Relaxed point defects in K2NiP2 (Cmcm)

Each is one defect in a periodic cell, named by the atoms that it adds and removes. Nearby atoms may have rearranged, and its site needn't be the most stable one. Unless it was free, the lattice is the bulk crystal's, which may come from another functional.

One P vacancy (K48Ni24P47, charge +1), relaxed in r2SCAN:
119
Lattice="-12.8144 0 -5.5506 -6.4072 13.7228 0 9.6108 6.8614 -11.1013" pbc="T T T"
Ni -3.254 6.875 -16.568
P -4.106 8.308 -15.265
K -6.373 10.797 -15.263
K -3.239 12.619 -15.263
P -7.493 15.091 -15.265
P -5.329 15.104 -15.265
K -9.61 17.62 -15.267
K -6.413 19.393 -15.266
Ni -3.254 6.871 -13.965
Ni 3.173 6.877 -13.876
Ni -6.406 13.725 -13.875
P -2.105 5.485 -12.548
P -4.255 5.579 -12.498
K -6.437 8.097 -12.495
K -3.222 9.812 -12.469
K 3.2 9.811 -12.489
P -1.083 12.347 -12.505
P -7.482 12.35 -12.483
P -5.317 12.363 -12.482
P 1.086 12.355 -12.499
K -9.594 14.87 -12.485
K -3.197 14.906 -12.483
K -6.391 16.635 -12.485
K 0.009 16.664 -12.484
P -4.283 19.208 -12.481
P -2.118 19.239 -12.5
K 0.065 8.032 -12.406
Ni -9.594 6.876 -11.096
Ni -3.134 6.883 -11.138
Ni 3.205 6.872 -11.101
Ni -12.802 13.739 -11.105
Ni -6.404 13.727 -11.093
Ni -0.002 13.725 -11.112
K -3.183 3.939 -9.705
K -9.595 3.962 -9.718
K -6.408 5.713 -9.707
K 0.03 5.672 -9.689
K 6.392 5.731 -9.715
P -10.683 8.241 -9.706
P -8.519 8.24 -9.697
P -4.251 8.234 -9.741
P -2.083 8.247 -9.714
P 2.125 8.243 -9.708
P 4.29 8.249 -9.72
K -12.801 10.807 -9.716
K -6.396 10.813 -9.7
K 0.019 10.824 -9.708
K 3.216 12.55 -9.71
K -9.608 12.557 -9.707
K -3.196 12.569 -9.71
P -13.888 15.112 -9.723
P -11.721 15.11 -9.715
P -7.484 15.102 -9.705
P -5.317 15.099 -9.708
P -1.075 15.104 -9.722
P 1.091 15.094 -9.728
K -3.194 17.665 -9.712
Ni -9.609 6.866 -8.313
Ni -3.182 6.865 -8.349
Ni 3.218 6.879 -8.323
Ni -12.812 13.738 -8.329
Ni -6.401 13.737 -8.31
Ni 0.009 13.738 -8.329
P -4.276 5.505 -6.957
K -15.953 14.903 -7.022
K -6.389 2.945 -6.942
P -10.689 5.491 -6.919
P -8.52 5.496 -6.925
P -2.109 5.498 -6.946
P 2.14 5.504 -6.934
P 4.307 5.508 -6.937
K -12.805 8.044 -6.948
K -6.402 8.043 -6.936
K 0.02 8.043 -6.933
K -9.609 9.803 -6.933
K -3.187 9.793 -6.942
K 3.195 9.804 -6.933
P -13.9 12.354 -6.949
P -11.737 12.376 -6.931
P -7.483 12.372 -6.917
P -5.316 12.365 -6.928
P -1.074 12.368 -6.94
P 1.09 12.364 -6.94
K -9.61 14.905 -6.941
K -3.187 14.911 -6.942
K -6.388 16.654 -6.935
K 0.022 16.662 -6.949
Ni -3.196 6.869 -5.563
Ni -12.845 13.737 -5.55
Ni -9.602 6.872 -5.541
Ni -6.388 13.731 -5.525
P -7.563 1.36 -4.163
P -5.391 1.407 -4.164
K -3.206 3.948 -4.173
K -9.643 3.963 -4.163
K -6.403 5.702 -4.167
K 0.013 5.703 -4.165
P -4.278 8.239 -4.171
P -2.111 8.234 -4.17
P -10.688 8.25 -4.161
P -8.522 8.252 -4.154
K -12.816 10.804 -4.166
K -6.39 10.804 -4.172
K -3.175 12.543 -4.185
K -9.637 12.585 -4.17
P -5.299 15.117 -4.159
P -7.466 15.095 -4.134
Ni -9.609 6.871 -2.778
Ni -3.2 6.865 -2.783
Ni -6.344 13.747 -2.737
K -3.237 1.235 -1.382
K -0.018 2.952 -1.407
P -4.279 5.49 -1.391
P -2.113 5.501 -1.394
K -6.392 8.009 -1.392
K -3.19 9.775 -1.393
P -7.458 12.438 -1.378
P -5.308 12.352 -1.331
Ni -3.202 6.864 -0.002
